Relaxed structures from a DFT study of interstitial H in amorphous In-Ga-Zn oxide (In:Ga:Zn = 5:1:3)

They can include metastable forms and reference structures, such as a clean host or a free molecule. Learned potentials proposed many of the starting structures, and made any amorphous part.

A periodic cell (Ga8HIn40O96Zn24, charge +1), relaxed in r2SCAN:
169
Lattice="12.8931 0 0 0 12.8931 0 0 0 12.8931" pbc="T T T"
O 3.872 4.073 0.007
In 9.963 8.388 0.102
In 5.55 10.236 0.099
O 11.47 1.341 0.341
In 6.3 6.8 0.291
O 1.398 2.587 0.516
Zn 2.673 5.595 0.47
Zn 0.209 4.125 0.623
O 8.8 12.497 0.574
O 4.203 6.887 0.699
O 4.723 12.035 0.659
O 1.953 12.283 0.752
O 6.034 1.986 1.026
O 0.068 9.244 1.093
Zn 7.932 1.306 1.188
O 7.084 4.915 1.185
In 3.315 2.414 1.317
O 9.355 2.687 1.253
O 0.936 5.785 1.33
O 7.912 7.764 1.265
H 7.613 8.76 1.345
In 9.252 4.784 1.402
O 7.155 10.14 1.509
O 10.385 6.51 1.841
Zn 0.82 7.631 1.769
O 4.5 9.584 1.833
O 9.931 9.407 2.032
Ga 4.144 7.823 2.347
In 8.794 11.279 2.257
In 3.583 11.913 2.336
In 11.092 1.775 2.386
O 12.071 3.811 2.36
Zn 11.79 9.626 2.571
O 3.777 1.05 2.817
O 2.6 3.738 2.803
O 2.398 7.848 2.885
O 7.336 0.808 3.045
Zn 5.6 1.611 3.046
O 5.392 6.623 3.057
O 0.102 1.221 3.225
In 11.959 5.791 3.2
In 9.069 7.593 3.193
O 10.016 12.808 3.191
In 6.668 5.012 3.27
O 12.398 7.84 3.395
In 6.123 9.861 3.375
O 8.706 5.309 3.488
In 0.822 3.195 3.65
O 5.455 3.443 3.838
O 2.245 11.244 3.829
O 5.138 11.643 3.95
O 10.132 2.426 4.123
Zn 3.725 4.358 4.132
Ga 8.604 1.398 4.195
Zn 2.688 9.397 4.205
O 8.002 10.846 4.193
O 11.969 10.765 4.165
O 7.274 8.198 4.306
O 4.531 8.751 4.287
O 0.829 5.34 4.448
In 0.49 12.446 4.405
Zn 2.038 6.804 4.515
Ga 5.414 7.224 4.948
O 10.037 8.269 4.991
O 11.152 5.287 5.131
In 10.257 11.919 5.104
In 9.442 4.122 5.199
O 3.757 6.1 5.194
Zn 6.723 12.194 5.228
O 7.757 2.848 5.263
In 12.195 8.726 5.298
O 6.502 5.624 5.406
O 1.468 8.476 5.445
In 3.653 12.088 5.436
O 8.479 0.229 5.653
O 1.934 0.287 5.792
O 0.72 2.995 5.784
In 8.258 9.372 5.826
O 11.91 0.045 6.005
O 3.717 3.522 6.024
In 5.919 3.6 6.018
O 5.222 0.367 6.133
Zn 2.415 2.09 6.392
Zn 10.137 6.809 6.355
In 0.103 5.216 6.462
O 3.61 10.335 6.602
In 12.02 2.072 6.714
O 5.69 7.965 6.728
Ga 3.557 5.228 6.847
O 6.729 10.711 6.774
O 9.565 10.81 6.753
O 12.012 7.125 6.932
O 12.561 10.047 6.897
Zn 8.265 1.689 6.968
O 10.034 2.643 6.977
O 8.99 5.328 6.962
In 1.717 9.496 7.23
In 7.164 6.472 7.285
Ga 5.225 9.683 7.262
O 1.955 5.717 7.506
O 8.658 8.048 7.452
Zn 12.705 11.984 7.612
O 6.408 2.393 7.658
O 5.221 5.129 7.692
Ga 5.05 1.087 7.805
Zn 10.871 10.076 7.932
O 12.187 4.019 8.03
Zn 8.099 11.678 7.999
O 3.27 1.519 8.105
O 12.776 1.148 8.481
In 9.994 4.098 8.517
O 1.479 11.315 8.493
O 8.61 0.634 8.618
Zn 11.642 7.25 8.822
O 2.214 8.41 8.89
O 4.96 9.812 9.135
O 11.368 11.636 9.087
In 1.953 0.339 9.179
O 5.877 0.355 9.255
In 10.632 0.657 9.321
O 8.039 4.022 9.445
O 6.996 6.897 9.36
O 10.796 8.882 9.413
In 8.706 8.581 9.544
In 2.115 6.316 9.589
O 8.094 10.568 9.621
In 7.119 2.073 9.739
In 5.466 5.141 9.75
O 10.342 5.836 9.728
In 0.128 3.221 9.87
Zn 5.515 8.137 9.944
Zn 5.394 11.55 9.931
O 10.804 2.654 10.044
O 2.054 4.193 9.964
O 0.039 6.548 10.037
In 2.516 10.081 10.042
O 4.142 6.695 10.164
O 3.349 12.021 10.328
O 5.252 3.201 10.49
In 8.403 5.681 10.747
Zn 11.615 10.45 10.672
O 1.356 1.593 10.765
O 0.463 9.515 11.021
In 3.172 2.936 11.129
O 9.816 0.326 11.194
Ga 11.327 5.592 11.345
O 8.711 7.669 11.44
In 8.465 11.603 11.429
Ga 0.305 7.729 11.482
O 6.489 5.429 11.61
O 6.394 11.789 11.641
O 12.405 4.166 11.702
O 7.69 2.219 11.77
O 1.952 6.983 11.847
O 5.688 8.466 11.906
In 9.882 2.435 12.002
Zn 3.639 7.943 12.002
O 3.071 9.864 12.078
O 10.131 10.355 12.051
O 12.576 11.94 12.079
O 9.731 4.734 12.19
O 11.584 7.222 12.237
Zn 3.311 12.409 12.194
O 3.895 1.383 12.302
Zn 5.733 0.543 12.62
In 6.094 3.577 12.576
In 0.578 0.868 12.692
In 1.097 10.529 12.839
Zn 10.771 12.373 12.75

A periodic cell (Ga8HIn40O96Zn24, charge +1), relaxed in HSE06:
169
Lattice="12.8931 0 0 0 12.8931 0 0 0 12.8931" pbc="T T T"
O 3.89 4.05 0.014
In 9.931 8.415 0.059
In 5.623 10.242 0.124
In 6.298 6.806 0.244
O 11.471 1.369 0.346
Zn 2.704 5.605 0.42
O 1.388 2.597 0.488
Zn 0.204 4.137 0.646
O 8.802 12.484 0.577
O 4.225 6.885 0.7
O 4.704 11.995 0.651
O 1.924 12.302 0.756
O 6.073 1.972 0.982
O 0.085 9.225 1.122
Zn 7.96 1.303 1.192
O 9.366 2.706 1.232
O 7.066 4.931 1.183
O 7.911 7.746 1.232
In 3.274 2.426 1.31
O 0.988 5.783 1.289
H 7.626 8.732 1.339
In 9.222 4.788 1.403
O 7.191 10.124 1.518
Zn 0.831 7.603 1.8
O 4.565 9.531 1.817
O 10.386 6.464 1.889
O 9.934 9.384 2.006
In 8.812 11.268 2.256
In 3.582 11.948 2.332
In 11.096 1.786 2.388
O 12.091 3.82 2.396
Ga 4.16 7.804 2.358
Zn 11.785 9.587 2.587
O 3.808 1.069 2.765
O 2.586 3.692 2.848
O 2.419 7.84 2.898
O 7.344 0.833 3.043
Zn 5.619 1.655 3.005
O 5.361 6.595 3.099
O 0.088 1.228 3.241
In 9.077 7.588 3.179
O 10.037 12.786 3.175
In 6.665 5.031 3.273
In 11.928 5.775 3.258
O 12.412 7.81 3.423
In 6.131 9.851 3.372
O 8.689 5.292 3.495
In 0.807 3.193 3.684
O 5.478 3.458 3.848
O 2.255 11.245 3.8
O 5.127 11.632 3.93
O 10.101 2.437 4.091
Zn 3.735 4.344 4.143
Ga 8.59 1.41 4.206
Zn 2.701 9.398 4.192
O 7.993 10.845 4.17
O 11.988 10.759 4.165
O 7.307 8.2 4.27
O 4.548 8.752 4.289
In 0.501 12.445 4.389
O 0.814 5.34 4.484
Zn 2.026 6.809 4.531
Ga 5.38 7.208 4.968
O 10.059 8.256 4.974
In 10.284 11.937 5.088
In 9.434 4.116 5.206
O 11.146 5.256 5.163
O 3.738 6.09 5.219
Zn 6.734 12.178 5.225
O 7.761 2.846 5.295
In 12.214 8.724 5.31
O 6.498 5.626 5.419
In 3.669 12.069 5.429
O 1.482 8.497 5.454
O 8.497 0.227 5.643
O 1.966 0.284 5.737
O 0.718 2.986 5.805
In 8.28 9.368 5.79
O 11.928 0.05 5.982
O 3.735 3.513 6.034
In 5.931 3.611 6.033
O 5.228 0.32 6.158
Zn 10.144 6.802 6.346
Zn 2.429 2.075 6.38
In 0.11 5.208 6.494
O 3.627 10.333 6.6
In 12.035 2.06 6.738
O 5.695 7.959 6.717
O 6.76 10.691 6.743
O 9.589 10.801 6.705
Ga 3.559 5.21 6.862
O 12.017 7.111 6.935
O 12.58 10.035 6.903
Zn 8.285 1.685 6.97
O 10.062 2.651 6.973
O 8.993 5.328 6.965
In 1.743 9.512 7.232
Ga 5.253 9.684 7.249
In 7.173 6.481 7.275
O 8.647 8.058 7.43
O 1.964 5.696 7.538
Zn 12.684 11.984 7.617
O 6.4 2.382 7.656
O 5.226 5.113 7.693
Ga 5.053 1.073 7.811
Zn 10.877 10.068 7.912
Zn 8.139 11.662 7.976
O 3.267 1.492 8.097
O 12.208 4.01 8.059
O 12.753 1.098 8.471
In 10.01 4.093 8.515
O 1.465 11.331 8.491
O 8.625 0.635 8.612
Zn 11.647 7.242 8.832
O 2.208 8.449 8.908
O 5.039 9.815 9.105
O 11.332 11.632 9.081
In 1.946 0.347 9.181
O 5.865 0.373 9.282
In 10.634 0.659 9.336
O 6.998 6.892 9.343
O 8.064 4.015 9.427
O 10.771 8.87 9.387
In 8.689 8.588 9.516
In 2.122 6.338 9.606
O 8.135 10.579 9.611
In 7.12 2.082 9.727
In 5.462 5.136 9.741
O 10.351 5.821 9.733
In 0.129 3.27 9.917
Zn 5.474 8.128 9.932
Zn 5.368 11.551 9.932
O 2.05 4.214 10.03
O 10.821 2.65 10.053
O 0.053 6.569 10.051
O 4.144 6.67 10.124
In 2.384 10.108 10.08
O 3.317 12.004 10.32
O 5.249 3.21 10.495
O 1.334 1.606 10.747
In 8.398 5.683 10.714
Zn 11.56 10.437 10.654
O 0.404 9.528 11.048
In 3.179 2.93 11.139
O 9.802 0.341 11.195
Ga 11.289 5.607 11.373
O 8.703 7.672 11.404
In 8.464 11.622 11.411
Ga 0.296 7.735 11.498
O 6.498 5.425 11.594
O 6.399 11.778 11.646
O 7.713 2.263 11.732
O 12.371 4.192 11.726
O 1.97 7.04 11.831
O 5.646 8.488 11.904
In 9.879 2.463 11.992
O 10.099 10.359 12.036
Zn 3.612 8.042 12.088
O 2.97 9.92 12.096
O 12.553 11.965 12.1
O 9.699 4.763 12.193
O 11.561 7.242 12.242
Zn 3.287 12.366 12.198
O 3.858 1.362 12.302
Zn 5.688 0.53 12.62
In 6.113 3.577 12.565
In 0.568 0.883 12.682
Zn 10.753 12.411 12.756
In 1.03 10.555 12.88

A periodic cell (Ga8HIn40O96Zn24, charge -1), relaxed in r2SCAN:
169
Lattice="12.8931 0 0 0 12.8931 0 0 0 12.8931" pbc="T T T"
In 9.707 8.49 0.043
In 0.997 10.561 0.056
O 3.922 3.985 0.183
In 5.787 10.064 0.18
O 11.438 1.426 0.433
In 6.294 6.737 0.418
O 4.91 11.912 0.51
O 1.496 2.613 0.601
O 8.657 12.593 0.626
Zn 0.213 4.127 0.665
O 4.145 6.783 0.906
O 2.008 12.237 0.85
O 5.874 1.946 1.128
O 8.209 7.222 1.149
O 0.082 9.114 1.086
Zn 2.843 5.285 1.16
Zn 7.842 1.437 1.326
O 6.931 4.807 1.333
In 3.476 2.234 1.434
O 9.337 2.812 1.439
In 9.129 4.983 1.393
O 1.002 5.713 1.494
O 7.246 10.025 1.648
Zn 0.901 7.578 1.822
O 4.533 9.554 1.845
O 9.956 9.386 2.015
O 10.542 6.378 2.076
In 8.832 11.277 2.225
In 3.733 11.72 2.25
In 11.06 1.849 2.498
O 12.175 3.75 2.462
Ga 4.171 7.819 2.494
Zn 11.806 9.48 2.585
O 2.73 3.735 2.827
O 3.78 0.84 2.935
O 2.42 7.839 3.003
In 9.094 7.595 3.136
O 9.988 0 3.24
O 7.33 0.955 3.209
O 0.133 1.169 3.199
O 5.364 6.548 3.214
In 12.055 5.739 3.325
In 6.614 4.918 3.396
In 6.249 9.754 3.449
O 8.63 5.295 3.547
O 12.515 7.815 3.506
Zn 5.508 1.436 3.579
In 0.912 3.119 3.662
O 2.33 11.19 3.796
O 5.259 11.546 3.927
O 5.432 3.376 4.072
O 11.996 10.73 4.125
O 8.198 10.836 4.194
Zn 3.706 4.331 4.312
O 7.351 8.137 4.336
O 4.578 8.71 4.321
Zn 2.734 9.39 4.349
Ga 8.658 1.391 4.354
O 10.226 2.402 4.415
In 0.527 12.386 4.379
O 0.908 5.288 4.557
Zn 2.022 6.824 4.641
O 10.091 8.175 5.001
Ga 5.374 7.16 5.08
In 10.268 11.864 5.092
In 9.388 4.202 5.176
O 11.189 5.221 5.233
Zn 6.812 12.122 5.16
In 3.709 12.101 5.325
O 3.723 6.08 5.351
In 12.21 8.743 5.375
O 7.812 2.841 5.527
O 6.497 5.57 5.531
O 1.495 8.483 5.564
O 5.209 0.682 5.698
O 1.96 0.219 5.766
O 8.466 0.186 5.769
O 0.713 2.939 5.779
In 8.37 9.307 5.831
O 11.938 0.009 5.978
O 3.627 3.493 6.147
In 5.888 3.542 6.217
Zn 10.165 6.76 6.412
Zn 2.342 2.014 6.472
In 0.102 5.193 6.551
O 3.632 10.355 6.561
O 6.742 10.535 6.553
In 12.004 2.027 6.691
O 9.649 10.727 6.698
O 5.64 7.912 6.812
O 12.593 10.102 6.936
Ga 3.498 5.183 7.002
O 9.034 5.24 7.029
O 12.017 7.127 7.001
Zn 8.197 1.617 7.125
In 1.746 9.572 7.308
Ga 5.232 9.692 7.307
In 7.151 6.429 7.363
O 10.098 2.168 7.503
O 8.651 7.97 7.49
Ga 5.024 0.926 7.562
O 1.899 5.681 7.658
Zn 12.73 12.076 7.66
O 5.185 5.004 7.776
O 6.298 2.241 7.856
O 12.128 3.983 8.047
Zn 10.897 10.2 7.987
Zn 7.602 11.734 8.027
O 3.319 1.389 8.078
O 5.669 12.271 8.177
O 0.118 1.216 8.404
In 9.976 4.033 8.61
O 1.453 11.325 8.59
O 8.315 0.605 8.819
Zn 11.572 7.295 8.874
O 2.162 8.421 8.958
O 11.348 11.804 9.123
O 5.029 9.711 9.187
In 1.973 0.358 9.257
In 10.402 0.752 9.28
O 6.887 6.777 9.396
O 10.768 8.964 9.43
O 7.999 3.957 9.506
In 8.662 8.697 9.501
O 8.137 10.675 9.543
In 5.436 5.023 9.843
O 10.291 5.833 9.754
In 2.015 6.324 9.763
In 0.083 3.152 9.925
Zn 5.272 11.608 9.903
In 7.064 2 9.98
Zn 5.365 8.01 10.02
O 1.975 4.161 10.099
O 10.839 2.666 10.173
O 4.064 6.53 10.166
O 12.81 6.599 10.153
In 2.369 10.055 10.166
O 3.351 11.978 10.356
O 5.192 3.097 10.644
Zn 11.468 10.57 10.717
In 8.346 5.712 10.753
O 6.413 0.047 10.933
O 1.289 1.546 10.88
O 0.309 9.644 11.065
O 9.751 0.421 11.237
O 8.573 7.76 11.327
In 3.035 2.946 11.368
Ga 11.302 5.65 11.38
In 8.273 11.807 11.37
Ga 0.145 7.864 11.577
O 6.478 5.398 11.697
H 6.914 10.534 11.736
O 12.367 4.21 11.786
O 1.818 7.182 11.852
O 7.764 2.407 11.974
O 5.473 8.271 12.024
In 9.908 2.539 12.143
O 9.991 10.481 12.057
O 9.692 4.814 12.225
O 2.929 9.913 12.183
Zn 3.324 12.242 12.241
O 11.41 7.31 12.278
Zn 3.497 7.937 12.295
O 12.496 12.002 12.318
O 3.738 1.277 12.391
Zn 5.655 0.65 12.59
In 6.076 3.569 12.703
Zn 10.647 12.465 12.788
In 0.579 0.891 12.865

A periodic cell (Ga8HIn40O96Zn24, charge -1), relaxed in HSE06:
169
Lattice="12.8931 0 0 0 12.8931 0 0 0 12.8931" pbc="T T T"
In 9.681 8.493 0.014
In 0.961 10.576 0.097
O 3.934 3.967 0.191
In 5.812 10.065 0.194
O 11.437 1.456 0.429
In 6.305 6.743 0.37
O 4.903 11.891 0.501
O 1.498 2.609 0.585
O 8.659 12.583 0.636
Zn 0.217 4.13 0.672
O 4.18 6.793 0.907
O 1.994 12.241 0.859
O 5.897 1.946 1.089
Zn 2.87 5.296 1.133
O 8.207 7.234 1.117
O 0.094 9.1 1.103
Zn 7.842 1.435 1.34
O 6.917 4.832 1.331
In 3.464 2.233 1.429
O 9.333 2.822 1.415
In 9.109 4.982 1.388
O 1.038 5.707 1.468
O 7.25 10.027 1.653
O 4.551 9.537 1.844
Zn 0.899 7.557 1.85
O 9.956 9.38 1.997
O 10.52 6.351 2.103
In 8.833 11.268 2.228
In 3.748 11.726 2.248
In 11.053 1.861 2.49
O 12.178 3.762 2.476
Ga 4.185 7.81 2.503
Zn 11.801 9.461 2.592
O 3.807 0.84 2.898
O 2.716 3.693 2.855
O 2.434 7.825 3.008
In 9.098 7.606 3.112
O 7.319 0.97 3.22
O 0.117 1.177 3.205
O 9.999 12.878 3.223
O 5.312 6.513 3.265
In 6.602 4.934 3.396
In 12.02 5.73 3.364
In 6.254 9.745 3.448
O 8.606 5.281 3.544
O 12.514 7.795 3.525
Zn 5.497 1.443 3.625
In 0.895 3.119 3.673
O 2.347 11.19 3.778
O 5.253 11.526 3.922
O 5.448 3.391 4.098
O 12.028 10.737 4.115
O 8.174 10.842 4.176
Zn 3.704 4.31 4.324
O 7.394 8.153 4.296
O 4.587 8.701 4.323
Zn 2.731 9.383 4.319
Ga 8.638 1.404 4.362
O 10.178 2.424 4.361
In 0.543 12.394 4.36
O 0.878 5.292 4.577
Zn 1.998 6.825 4.65
O 10.11 8.162 4.986
Ga 5.306 7.131 5.112
In 10.305 11.897 5.071
In 9.367 4.206 5.171
Zn 6.832 12.108 5.155
O 11.176 5.193 5.251
In 3.72 12.069 5.324
O 3.683 6.063 5.384
In 12.218 8.756 5.38
O 7.81 2.848 5.553
O 6.486 5.578 5.554
O 1.503 8.501 5.565
O 1.984 0.204 5.729
O 5.207 0.652 5.691
O 8.49 0.19 5.762
O 0.709 2.93 5.778
In 8.394 9.313 5.801
O 11.963 0.024 5.967
O 3.625 3.473 6.151
In 5.892 3.567 6.239
Zn 10.174 6.754 6.392
Zn 2.34 1.99 6.466
In 0.094 5.189 6.568
O 3.655 10.354 6.575
O 6.777 10.538 6.56
O 9.729 10.686 6.606
In 12.04 2.018 6.732
O 5.647 7.912 6.801
O 12.631 10.1 6.934
Ga 3.467 5.144 7.02
O 9.04 5.247 7.027
O 12.019 7.118 6.999
Zn 8.214 1.623 7.122
In 1.776 9.578 7.309
Ga 5.266 9.692 7.302
In 7.168 6.452 7.351
Ga 5.025 0.929 7.548
O 10.132 2.157 7.512
O 8.636 7.998 7.49
O 1.882 5.659 7.688
Zn 12.745 12.087 7.659
O 5.147 4.98 7.786
O 6.287 2.242 7.851
Zn 10.922 10.22 7.963
O 3.322 1.367 8.071
O 12.145 3.972 8.066
Zn 7.559 11.748 8.068
O 5.649 12.276 8.178
O 0.177 1.207 8.392
In 10 4.025 8.605
O 1.456 11.331 8.596
O 8.306 0.629 8.816
Zn 11.583 7.295 8.878
O 2.167 8.453 8.974
O 11.342 11.827 9.11
O 5.138 9.702 9.168
In 1.992 0.358 9.265
In 10.375 0.751 9.293
O 6.865 6.714 9.374
O 10.776 8.976 9.401
O 8.051 3.929 9.495
In 8.686 8.733 9.485
O 8.201 10.706 9.544
In 5.414 5.029 9.84
O 10.304 5.819 9.751
In 2.012 6.336 9.783
Zn 5.239 11.599 9.897
In 7.064 2.01 9.975
In 0.089 3.161 9.956
Zn 5.363 8.001 10.014
O 1.97 4.168 10.144
O 10.861 2.645 10.179
O 4.055 6.53 10.16
O 12.817 6.622 10.169
In 2.26 10.072 10.199
O 3.327 11.954 10.366
O 5.194 3.112 10.645
In 8.346 5.699 10.715
Zn 11.425 10.566 10.702
O 6.415 0.044 10.924
O 1.287 1.543 10.878
O 0.264 9.657 11.1
O 9.731 0.42 11.24
O 8.576 7.752 11.274
In 3.038 2.942 11.382
Ga 11.285 5.658 11.389
In 8.262 11.812 11.382
Ga 0.135 7.87 11.601
O 6.489 5.39 11.682
H 6.91 10.524 11.721
O 12.354 4.226 11.79
O 1.823 7.22 11.846
O 7.771 2.428 11.942
O 5.47 8.291 12.023
O 9.962 10.467 12.047
In 9.899 2.554 12.133
O 9.675 4.827 12.222
O 2.866 9.936 12.193
O 11.392 7.317 12.282
Zn 3.49 7.986 12.33
Zn 3.307 12.223 12.253
O 3.724 1.271 12.39
O 12.481 12.017 12.365
Zn 5.634 0.642 12.574
In 6.093 3.572 12.696
Zn 10.633 12.494 12.796
In 0.572 0.9 12.864

A periodic cell (Ga8HIn40O96Zn24, charge +1), relaxed in r2SCAN:
169
Lattice="12.8931 0 0 0 12.8931 0 0 0 12.8931" pbc="T T T"
In 9.814 8.413 0.012
O 3.951 3.955 0.058
In 6.374 6.906 0.306
O 11.482 1.432 0.361
O 1.466 2.621 0.537
Zn 0.213 4.155 0.588
O 8.896 12.577 0.601
O 4.185 6.659 0.712
O 4.641 11.846 0.767
O 1.918 12.313 0.805
O 6.033 1.877 1.043
Zn 2.807 5.289 1.013
O 8.258 7.315 1.118
O 0.059 9.204 1.053
Zn 7.998 1.395 1.198
O 7.003 4.846 1.232
In 3.389 2.35 1.333
O 9.39 2.812 1.315
In 9.184 4.991 1.305
O 0.974 5.762 1.407
O 5.526 8.718 1.617
O 7.005 10.823 1.553
H 6.57 11.687 1.63
Zn 0.899 7.632 1.699
O 10.577 6.423 1.959
O 9.901 9.439 1.99
In 8.968 11.356 2.294
In 11.142 1.878 2.428
O 12.215 3.771 2.393
Ga 4.242 7.6 2.361
In 3.465 12.072 2.405
Zn 11.786 9.536 2.549
O 2.733 3.869 2.724
O 2.488 7.907 2.812
O 3.806 1.125 2.938
O 7.426 0.829 3.079
Zn 5.686 1.613 3.093
In 9.132 7.578 3.103
O 0.187 1.209 3.191
In 12.092 5.767 3.215
In 6.706 4.938 3.299
O 5.076 6.202 3.27
In 6.25 9.766 3.35
O 10.076 12.882 3.283
O 12.52 7.852 3.414
O 8.708 5.321 3.473
In 0.968 3.184 3.624
O 2.228 11.194 3.82
O 5.513 3.376 3.924
O 5.117 11.536 3.879
Zn 3.843 4.527 4.113
O 4.599 8.666 4.147
O 11.943 10.75 4.132
O 7.323 8.104 4.225
Zn 2.783 9.381 4.24
O 8.061 10.787 4.168
Ga 8.705 1.37 4.261
O 10.26 2.405 4.294
In 0.488 12.428 4.395
O 0.924 5.329 4.471
Zn 2.028 6.87 4.495
Ga 5.329 7.133 5.028
O 10.073 8.227 4.955
In 9.449 4.179 5.096
O 11.214 5.258 5.138
In 10.307 11.888 5.167
Zn 6.767 12.122 5.2
In 12.221 8.739 5.294
O 7.852 2.822 5.362
O 3.664 6.194 5.387
O 1.5 8.516 5.445
In 3.688 12.044 5.442
O 6.508 5.577 5.453
O 8.501 0.169 5.685
O 1.988 0.268 5.726
O 0.762 2.976 5.743
In 8.301 9.282 5.784
O 11.97 0.018 6.012
O 3.698 3.537 5.976
In 5.915 3.556 6.066
O 5.284 0.255 6.159
Zn 10.187 6.759 6.319
Zn 2.44 2.067 6.368
In 0.127 5.203 6.467
O 3.635 10.242 6.513
In 12.081 2.055 6.697
O 5.735 7.937 6.707
O 6.757 10.634 6.712
O 9.563 10.744 6.761
Ga 3.502 5.164 6.93
O 9.063 5.231 6.939
O 12.04 7.137 6.915
O 12.583 10.077 6.883
Zn 8.236 1.619 7.021
Ga 5.247 9.645 7.23
In 7.197 6.388 7.285
In 1.728 9.492 7.257
O 10.124 2.193 7.403
O 8.673 7.969 7.427
O 1.901 5.635 7.607
O 6.388 2.331 7.677
O 5.184 5.041 7.729
Zn 12.759 12.028 7.658
Ga 5.057 1.018 7.82
Zn 10.93 10.121 7.938
O 12.165 3.985 7.988
Zn 8.072 11.611 7.96
O 3.284 1.465 8.06
O 0.058 1.188 8.455
In 10.013 4.033 8.53
O 1.521 11.296 8.493
O 8.413 0.527 8.697
Zn 11.572 7.265 8.781
O 2.187 8.386 8.913
O 4.963 9.779 9.087
O 11.342 11.742 9.062
In 1.998 0.319 9.206
In 10.491 0.751 9.209
O 6.924 6.806 9.307
O 5.737 0.366 9.376
O 8.052 3.957 9.438
O 10.787 8.927 9.402
In 8.692 8.623 9.473
O 7.989 10.573 9.619
O 10.3 5.833 9.674
In 2.021 6.279 9.672
In 7.074 2.043 9.795
In 5.433 5.1 9.792
In 0.136 3.152 9.865
Zn 5.445 8.059 9.851
Zn 5.421 11.484 9.922
O 2.035 4.143 10.02
O 12.82 6.572 10.044
O 10.864 2.66 10.107
In 2.486 10.008 10.118
O 4.073 6.626 10.166
O 3.329 11.926 10.38
O 5.24 3.161 10.543
In 8.368 5.685 10.697
Zn 11.569 10.567 10.671
O 1.398 1.545 10.823
O 0.424 9.619 11.007
O 9.798 0.367 11.152
In 3.163 2.898 11.201
Ga 11.336 5.629 11.28
O 8.609 7.71 11.311
In 8.443 11.662 11.401
Ga 0.19 7.828 11.454
O 6.496 5.432 11.64
O 12.407 4.202 11.694
O 6.348 11.722 11.701
O 7.718 2.242 11.823
O 1.822 7.099 11.775
O 5.597 8.374 11.783
In 9.91 2.509 12.034
Zn 3.604 7.693 12.02
O 10.059 10.377 11.997
O 9.722 4.78 12.139
O 12.546 11.978 12.148
O 11.48 7.276 12.203
O 3.09 9.805 12.203
Zn 3.273 12.334 12.228
O 3.889 1.276 12.352
In 6.119 3.568 12.624
Zn 5.689 0.444 12.663
In 0.574 0.913 12.738
Zn 10.758 12.48 12.731
In 5.395 10.093 12.886
In 1.064 10.551 12.87
